Relaxed structures from a DFT study of the etch step *HfF + HF(g) → *HfF-F + H (on 1 O) (HF splitting its H-F bond; once the site has reacted with 1 HF) on bare amorphous HfO2

They can include metastable forms and reference structures, such as a clean host or a free molecule. Learned potentials proposed many of the starting structures, and made any amorphous part.

A slab (F2H8Hf28O59), relaxed in r2SCAN+rVV10 with the first 49 atoms held:
97
Lattice="11.0452 0 0 -0.3012 10.8186 0 0 0 25" pbc="T T F"
H 3.936 6.808 6
O 4.147 7.473 6.655
H 0.503 1.544 7.021
H 2.618 3.776 7.005
O 1.034 0.885 7.479
O 1.971 3.436 7.627
H 6.892 8.544 7.691
O 1.544 9.102 7.87
O 9.528 8.735 8.066
Hf 3.057 7.979 8.209
H 4.377 10.627 8.22
O 2.018 6.307 8.3
O 4.565 9.685 8.312
O 6.901 8.257 8.61
Hf -0.088 9.996 8.559
O 10.165 4.413 8.75
Hf 2.333 1.742 8.914
O 4.261 1.958 8.916
Hf 1.026 4.792 8.981
H 6.879 6.044 8.958
O 9.872 0.572 9.287
O 6.962 5.309 9.578
O 7.571 2.533 9.751
Hf 8.725 8.243 9.782
O 1.72 0.124 9.932
Hf 5.617 9.168 10.042
O 1.548 3.061 10.13
Hf 8.717 4.309 10.109
O 3.958 7.954 10.117
Hf 5.618 2.347 10.356
O 9.403 6.454 10.389
O 10.53 9.066 10.431
O 5.564 0.263 10.567
Hf 8.797 1.012 10.78
O 7.66 9.826 10.836
O 0.983 5.385 10.872
O 5.046 4.194 10.951
O 6.887 7.56 10.973
O 9.74 2.813 11.216
Hf 6.206 5.764 11.69
O 1.466 8.172 11.661
Hf 0.733 10.249 11.7
Hf -0.152 6.857 11.828
Hf 0.517 3.438 11.92
O 7.726 4.499 11.956
O 4.279 2.079 12.061
O 6.846 1.814 12.203
Hf 3.387 7.977 12.179
O 5.192 9.052 12.168
O 9.858 0.174 12.339
O 0.956 1.448 12.33
O 4.137 6.118 12.34
O 2.829 10.202 12.482
Hf 5.099 0.269 12.612
O 10.312 5.048 12.614
Hf 3.953 3.947 12.746
Hf 7.386 8.73 12.741
O 9.404 8.075 12.847
O 2.027 4.126 13.168
O 6.732 6.919 13.41
Hf 7.372 3.117 13.648
O 6.677 10.458 13.59
O 5.71 4.46 13.672
O 0.471 9.869 13.743
O 0.48 6.844 13.886
Hf 10.739 1.003 14.003
O -0.064 3.077 14.111
O 3.067 8.172 14.233
O 4.45 0.329 14.489
O 8.749 1.741 14.583
O 8.319 4.742 14.581
Hf 10.337 5.063 14.607
O 3.755 3.023 14.71
Hf 10.261 8.547 14.791
O 7.94 8.664 14.944
Hf 2.331 10.159 14.898
O 1.517 1.153 15.024
Hf 1.838 3.177 15.178
Hf 7.591 6.547 15.178
O 6.268 2.548 15.252
Hf 1.994 6.811 15.279
Hf 7.643 10.74 15.286
O 9.681 10.432 15.434
O 3.564 5.579 15.636
O 9.582 6.749 15.621
H 9.256 2.717 15.745
O 0.966 5.021 15.712
Hf 5.098 4.344 15.771
O 1.042 8.486 15.912
Hf 4.929 1.106 16.268
F 9.706 3.361 16.338
O 6.35 5.755 16.396
O 6.583 0.117 16.651
O 3.118 10.708 16.652
F 2.14 2.988 17.108
O 4.701 2.959 17.329
H 3.792 3.05 17.677

A slab (F2H8Hf28O59), relaxed in r2SCAN+rVV10 with the first 49 atoms held:
97
Lattice="11.0452 0 0 -0.3012 10.8186 0 0 0 25" pbc="T T F"
H 3.936 6.808 6
O 4.147 7.473 6.655
H 0.503 1.544 7.021
H 2.618 3.776 7.005
O 1.034 0.885 7.479
O 1.971 3.436 7.627
H 6.892 8.544 7.691
O 1.544 9.102 7.87
O 9.528 8.735 8.066
Hf 3.057 7.979 8.209
H 4.377 10.627 8.22
O 2.018 6.307 8.3
O 4.565 9.685 8.312
O 6.901 8.257 8.61
Hf -0.088 9.996 8.559
O 10.165 4.413 8.75
Hf 2.333 1.742 8.914
O 4.261 1.958 8.916
Hf 1.026 4.792 8.981
H 6.879 6.044 8.958
O 9.872 0.572 9.287
O 6.962 5.309 9.578
O 7.571 2.533 9.751
Hf 8.725 8.243 9.782
O 1.72 0.124 9.932
Hf 5.617 9.168 10.042
O 1.548 3.061 10.13
Hf 8.717 4.309 10.109
O 3.958 7.954 10.117
Hf 5.618 2.347 10.356
O 9.403 6.454 10.389
O 10.53 9.066 10.431
O 5.564 0.263 10.567
Hf 8.797 1.012 10.78
O 7.66 9.826 10.836
O 0.983 5.385 10.872
O 5.046 4.194 10.951
O 6.887 7.56 10.973
O 9.74 2.813 11.216
Hf 6.206 5.764 11.69
O 1.466 8.172 11.661
Hf 0.733 10.249 11.7
Hf -0.152 6.857 11.828
Hf 0.517 3.438 11.92
O 7.726 4.499 11.956
O 4.279 2.079 12.061
O 6.846 1.814 12.203
Hf 3.387 7.977 12.179
O 5.192 9.052 12.168
O 9.925 0.157 12.291
O 4.132 6.118 12.342
O 0.965 1.482 12.358
O 2.831 10.204 12.487
Hf 5.113 0.27 12.612
O 10.309 5.042 12.611
Hf 3.958 3.944 12.749
Hf 7.386 8.723 12.741
O 9.419 8.071 12.851
O 2.017 4.123 13.193
O 6.746 6.908 13.414
O 6.663 10.43 13.584
Hf 7.415 3.098 13.66
O 5.712 4.454 13.669
O 0.482 9.878 13.748
O 0.509 6.828 13.884
Hf 10.722 1.014 14.003
O 10.956 3.093 14.219
O 3.09 8.184 14.235
O 8.722 1.643 14.397
O 4.457 0.337 14.487
O 8.348 4.73 14.621
Hf 10.346 5.085 14.598
O 3.769 3.008 14.71
Hf 10.27 8.564 14.789
O 7.953 8.669 14.934
Hf 2.341 10.174 14.892
O 1.522 1.161 15.034
Hf 1.855 3.164 15.174
Hf 7.607 6.553 15.183
O 6.291 2.552 15.258
Hf 2.019 6.831 15.27
Hf 7.654 10.757 15.266
O 9.689 10.438 15.439
O 3.569 5.567 15.618
O 9.6 6.773 15.615
Hf 5.118 4.346 15.755
O 0.976 5.044 15.777
O 1.058 8.491 15.91
Hf 4.945 1.109 16.263
O 6.352 5.768 16.392
O 6.593 0.121 16.642
O 3.125 10.72 16.651
F 10.044 4.134 16.849
H -0.097 4.463 16.91
F 2.086 3.025 17.126
O 4.693 2.965 17.318
H 3.791 3.061 17.678

A slab (F2H8Hf28O59), relaxed in r2SCAN+rVV10 with the first 49 atoms held:
97
Lattice="11.0452 0 0 -0.3012 10.8186 0 0 0 25" pbc="T T F"
H 3.936 6.808 6
O 4.147 7.473 6.655
H 0.503 1.544 7.021
H 2.618 3.776 7.005
O 1.034 0.885 7.479
O 1.971 3.436 7.627
H 6.892 8.544 7.691
O 1.544 9.102 7.87
O 9.528 8.735 8.066
Hf 3.057 7.979 8.209
H 4.377 10.627 8.22
O 2.018 6.307 8.3
O 4.565 9.685 8.312
O 6.901 8.257 8.61
Hf -0.088 9.996 8.559
O 10.165 4.413 8.75
Hf 2.333 1.742 8.914
O 4.261 1.958 8.916
Hf 1.026 4.792 8.981
H 6.879 6.044 8.958
O 9.872 0.572 9.287
O 6.962 5.309 9.578
O 7.571 2.533 9.751
Hf 8.725 8.243 9.782
O 1.72 0.124 9.932
Hf 5.617 9.168 10.042
O 1.548 3.061 10.13
Hf 8.717 4.309 10.109
O 3.958 7.954 10.117
Hf 5.618 2.347 10.356
O 9.403 6.454 10.389
O 10.53 9.066 10.431
O 5.564 0.263 10.567
Hf 8.797 1.012 10.78
O 7.66 9.826 10.836
O 0.983 5.385 10.872
O 5.046 4.194 10.951
O 6.887 7.56 10.973
O 9.74 2.813 11.216
Hf 6.206 5.764 11.69
O 1.466 8.172 11.661
Hf 0.733 10.249 11.7
Hf -0.152 6.857 11.828
Hf 0.517 3.438 11.92
O 7.726 4.499 11.956
O 4.279 2.079 12.061
O 6.846 1.814 12.203
Hf 3.387 7.977 12.179
O 5.192 9.052 12.168
O 9.913 0.157 12.296
O 4.136 6.119 12.345
O 0.96 1.475 12.35
O 2.833 10.208 12.487
Hf 5.107 0.267 12.611
O 10.315 5.049 12.624
Hf 7.39 8.726 12.739
Hf 3.961 3.943 12.751
O 9.415 8.074 12.853
O 2.025 4.106 13.175
O 6.759 6.903 13.411
Hf 7.408 3.1 13.644
O 6.661 10.43 13.586
O 5.72 4.463 13.67
O 0.483 9.878 13.744
O 0.515 6.854 13.885
Hf 10.721 1.018 14
O -0.085 3.09 14.202
O 3.093 8.196 14.231
O 8.719 1.653 14.409
O 4.455 0.374 14.484
Hf 10.404 5.104 14.614
O 3.769 3.049 14.73
O 8.365 4.692 14.672
Hf 10.286 8.568 14.792
O 7.947 8.667 14.943
Hf 2.347 10.183 14.893
O 1.516 1.152 15.034
Hf 1.845 3.161 15.19
Hf 7.62 6.565 15.177
O 6.309 2.576 15.27
Hf 2.038 6.841 15.288
Hf 7.653 10.758 15.266
O 9.688 10.44 15.435
O 9.607 6.768 15.613
O 1.034 5.042 15.705
O 3.628 5.649 15.662
Hf 5.123 4.37 15.766
O 1.063 8.505 15.913
H 8.829 3.911 16.208
Hf 4.946 1.131 16.268
O 6.416 5.745 16.412
O 6.597 0.143 16.643
F 9.678 3.904 16.638
O 3.141 10.724 16.649
F 2.144 2.991 17.12
O 4.722 2.987 17.33
H 3.817 3.08 17.687

A slab (F2H8Hf28O59), relaxed in r2SCAN+rVV10 with the first 49 atoms held:
97
Lattice="11.0452 0 0 -0.3012 10.8186 0 0 0 25" pbc="T T F"
H 3.936 6.808 6
O 4.147 7.473 6.655
H 0.503 1.544 7.021
H 2.618 3.776 7.005
O 1.034 0.885 7.479
O 1.971 3.436 7.627
H 6.892 8.544 7.691
O 1.544 9.102 7.87
O 9.528 8.735 8.066
Hf 3.057 7.979 8.209
H 4.377 10.627 8.22
O 2.018 6.307 8.3
O 4.565 9.685 8.312
O 6.901 8.257 8.61
Hf -0.088 9.996 8.559
O 10.165 4.413 8.75
Hf 2.333 1.742 8.914
O 4.261 1.958 8.916
Hf 1.026 4.792 8.981
H 6.879 6.044 8.958
O 9.872 0.572 9.287
O 6.962 5.309 9.578
O 7.571 2.533 9.751
Hf 8.725 8.243 9.782
O 1.72 0.124 9.932
Hf 5.617 9.168 10.042
O 1.548 3.061 10.13
Hf 8.717 4.309 10.109
O 3.958 7.954 10.117
Hf 5.618 2.347 10.356
O 9.403 6.454 10.389
O 10.53 9.066 10.431
O 5.564 0.263 10.567
Hf 8.797 1.012 10.78
O 7.66 9.826 10.836
O 0.983 5.385 10.872
O 5.046 4.194 10.951
O 6.887 7.56 10.973
O 9.74 2.813 11.216
Hf 6.206 5.764 11.69
O 1.466 8.172 11.661
Hf 0.733 10.249 11.7
Hf -0.152 6.857 11.828
Hf 0.517 3.438 11.92
O 7.726 4.499 11.956
O 4.279 2.079 12.061
O 6.846 1.814 12.203
Hf 3.387 7.977 12.179
O 5.192 9.052 12.168
O 9.919 0.156 12.296
O 0.965 1.474 12.35
O 4.136 6.117 12.347
O 2.833 10.201 12.498
Hf 5.121 0.271 12.613
O 10.298 5.051 12.589
Hf 7.388 8.719 12.743
Hf 3.962 3.942 12.752
O 9.415 8.07 12.853
O 2.021 4.122 13.188
O 6.759 6.897 13.414
O 6.665 10.425 13.59
Hf 7.416 3.094 13.668
O 5.713 4.456 13.68
O 0.48 9.874 13.748
O 0.506 6.837 13.876
Hf 10.717 1.015 14.006
O 10.949 3.1 14.15
O 3.077 8.171 14.237
O 8.715 1.637 14.403
O 4.457 0.344 14.485
Hf 10.371 5.102 14.564
O 3.746 3.033 14.729
O 8.381 4.694 14.67
Hf 10.27 8.561 14.793
O 7.949 8.657 14.943
Hf 2.34 10.174 14.879
O 1.524 1.163 15.02
Hf 1.818 3.174 15.164
Hf 7.616 6.539 15.183
O 6.28 2.548 15.256
Hf 2.009 6.821 15.286
Hf 7.654 10.75 15.274
O 9.687 10.43 15.436
O 9.606 6.759 15.617
O 0.96 5.02 15.727
O 3.569 5.589 15.673
Hf 5.108 4.351 15.764
O 1.048 8.484 15.915
Hf 4.943 1.108 16.263
O 6.364 5.76 16.397
O 6.588 0.116 16.646
O 3.119 10.722 16.645
F 10.7 2.591 16.931
F 2.087 2.974 17.164
O 4.711 2.965 17.33
H 0.49 2.652 17.378
H 3.826 3.064 17.724
